Relaxed surfaces of LaPtRuSi2 (P4/nmm)

Miller indices refer to the conventional cell with roughly a = 4.2 Å, c = 9.8 Å. A slab's termination, or an adsorbate's site, needn't be the most stable one. Unless it was free, the lattice is the bulk crystal's, which may come from another functional.

A (001) slab (8 La, 8 Pt, 8 Ru and 16 Si atoms), relaxed in r2SCAN with the first 22 atoms held:
40
Lattice="6.0703 0 0 0 6.0703 0 0 0 35.0723" pbc="T T F"
La 1.518 0 12.712
La 4.553 3.035 12.712
Si 4.553 0 14.029
Si 1.518 3.035 14.029
Ru 0 1.518 15.124
Ru 3.035 1.518 15.124
Ru 0 4.553 15.124
Ru 3.035 4.553 15.124
Si 1.518 0 16.219
Si 4.553 3.035 16.219
La 4.553 0 17.536
La 1.518 3.035 17.536
Pt 1.518 0 18.787
Pt 4.553 3.035 18.787
Si 0 1.518 19.982
Si 3.035 1.518 19.982
Si 0 4.553 19.982
Si 3.035 4.553 19.982
Pt 4.553 0 21.178
Pt 1.518 3.035 21.178
La 1.518 0 22.428
La 4.553 3.035 22.428
La 4.553 0 8.083
Pt 1.518 0 9.14
Pt 4.553 3.035 9.14
Si 0.076 1.594 10.175
Si 2.959 1.594 10.175
Si 0.076 4.477 10.175
Si 2.959 4.477 10.175
Pt 4.553 0 11.346
Pt 1.518 3.035 11.507
Si 4.553 0 23.748
Si 1.518 3.035 23.748
Ru 3.046 1.507 24.88
Ru 6.06 1.507 24.88
Ru 3.046 4.563 24.88
Ru 6.06 4.563 24.88
Si 1.518 0 25.887
Si 4.553 3.035 25.887
La 1.518 3.035 26.96

A (001) slab (4 La, 4 Pt, 4 Ru and 8 Si atoms), relaxed in r2SCAN with the first 10 atoms held:
20
Lattice="4.2924 0 0 0 4.2924 0 0 0 33.822" pbc="T T F"
Si 3.219 3.219 12.779
Ru 3.219 1.073 13.874
Ru 1.073 3.219 13.874
Si 1.073 1.073 14.969
La 3.219 3.219 16.286
Pt 1.073 1.073 17.536
Si 3.219 1.073 18.732
Si 1.073 3.219 18.732
Pt 3.219 3.219 19.927
La 1.073 1.073 21.178
Pt 1.073 1.073 7.964
Si 3.219 1.073 9.011
Si 1.073 3.219 9.011
Pt 3.219 3.219 10.222
La 1.073 1.073 11.488
Si 3.219 3.219 22.485
Ru 3.219 1.073 23.673
Ru 1.073 3.219 23.673
Si 1.073 1.073 24.774
La 3.219 3.219 25.786

A (103) slab (8 La, 8 Pt, 8 Ru and 16 Si atoms), relaxed in r2SCAN:
40
Lattice="4.2924 0 0 0 16.1315 0 0 0 24.6887" pbc="T T F"
Si 3.219 5.512 7.98
Ru 1.073 13.494 7.964
Pt 3.219 3.094 8.254
Si 1.073 11.215 8.316
La 1.073 0.504 8.524
La 3.219 8.658 8.551
Pt 1.073 6.27 8.804
Si 3.219 14.18 8.783
Si 1.073 3.796 8.951
Ru 3.219 11.795 9.12
Si 3.219 2.04 10.394
Ru 1.073 10.075 10.387
Si 1.073 7.729 10.815
Pt 3.219 15.776 10.757
La 1.073 13.31 11.01
La 3.219 5.228 11.16
Pt 1.073 2.822 11.271
Si 3.219 10.81 11.285
Si 1.073 0.394 11.704
Ru 3.219 8.415 11.691
Ru 1.073 6.715 12.998
Si 3.219 14.737 12.984
Si 1.073 4.32 13.404
Pt 3.219 12.308 13.418
La 1.073 9.902 13.529
La 3.219 1.821 13.678
Si 3.219 7.402 13.874
Pt 1.073 15.486 13.932
Ru 3.219 5.056 14.302
Si 1.073 13.091 14.295
Ru 1.073 3.336 15.569
Si 3.219 11.335 15.737
Si 1.073 0.951 15.906
Pt 3.219 8.861 15.885
La 1.073 6.473 16.138
La 3.219 14.627 16.164
Si 3.219 3.916 16.373
Pt 1.073 12.037 16.435
Ru 3.219 1.636 16.724
Si 1.073 9.619 16.709

A (104) slab (10 La, 10 Pt, 10 Ru and 20 Si atoms), relaxed in r2SCAN with the first 15 atoms held:
50
Lattice="4.2924 0 0 0 19.728 0 0 0 26.2248" pbc="T T F"
Si 3.219 6.259 11.959
La 1.073 8.775 12.048
Ru 3.219 3.851 12.063
Pt 3.219 11.259 12.079
Si 3.219 13.715 12.063
Ru 1.073 1.983 13.12
Si 1.073 11.848 13.12
Pt 1.073 14.304 13.103
La 3.219 16.788 13.134
Si 1.073 19.304 13.224
Si 3.219 2.523 14.073
Ru 3.219 0.116 14.177
La 1.073 5.039 14.162
Pt 3.219 7.523 14.193
Si 3.219 9.98 14.177
Si 3.219 1.421 7.961
La 1.073 16.35 7.959
Pt 3.219 18.709 7.979
Si 1.073 19.404 8.713
Pt 1.073 2.1 8.933
La 3.219 4.475 8.987
Ru 1.073 9.358 9.015
Si 1.073 7.054 9.075
Ru 3.219 7.519 9.941
Si 3.219 9.921 9.922
La 1.073 12.364 10.003
Pt 3.219 14.976 9.973
Si 3.219 17.407 9.968
Pt 1.073 18.03 10.905
Ru 1.073 5.659 10.981
Si 1.073 15.525 10.963
La 3.219 0.738 11.114
Si 1.073 3.284 11.106
Si 1.073 8.14 15.223
Pt 1.073 10.574 15.216
Ru 1.073 18.004 15.237
La 3.219 13.086 15.265
Si 1.073 15.587 15.339
Si 3.219 18.48 16.105
La 1.073 1.328 16.23
Pt 3.219 3.731 16.277
Ru 3.219 16.158 16.272
Si 3.219 6.228 16.418
Si 1.073 4.369 17.241
Pt 1.073 6.818 17.202
La 3.219 9.453 17.305
Ru 1.073 14.313 17.348
Si 1.073 11.938 17.362
Si 3.219 14.753 18.134
Ru 3.219 12.455 18.266

A (112) slab (8 La, 8 Pt, 8 Ru and 16 Si atoms), relaxed in r2SCAN:
40
Lattice="6.0703 0 0 0 11.4566 0 0 0 24.7758" pbc="T T F"
Si 0 9.919 8.028
Pt 0 4.132 8.275
La 3.035 5.572 8.424
Si 1.752 2.479 8.517
Si 4.319 2.479 8.517
La 3.035 10.956 8.515
Ru 1.498 8.209 8.64
Ru 4.573 8.209 8.64
Pt 0 0.757 9.016
Si 0 6.441 9.2
Si 3.035 8.383 10.433
Pt 3.035 2.742 10.591
Si 1.463 0.927 11.018
Si 4.607 0.927 11.018
La 0 3.804 11.139
Ru 1.516 6.591 11.083
Ru 4.554 6.591 11.083
La 0 9.457 11.077
Si 3.035 4.896 11.823
Pt 3.035 10.627 11.77
Pt 0 1.029 13.006
Si 0 6.76 12.953
La 3.035 7.851 13.637
La 3.035 2.199 13.699
Ru 1.519 5.064 13.692
Ru 4.551 5.064 13.692
Si 1.572 10.729 13.758
Si 4.498 10.729 13.758
Pt 0 8.914 14.185
Si 0 3.273 14.343
Si 3.035 5.215 15.576
Pt 3.035 10.899 15.76
Ru 1.537 3.447 16.136
Ru 4.533 3.447 16.136
La 0 0.7 16.261
Si 1.283 9.177 16.259
Si 4.787 9.177 16.259
La 0 6.084 16.352
Pt 3.035 7.523 16.501
Si 3.035 1.737 16.748
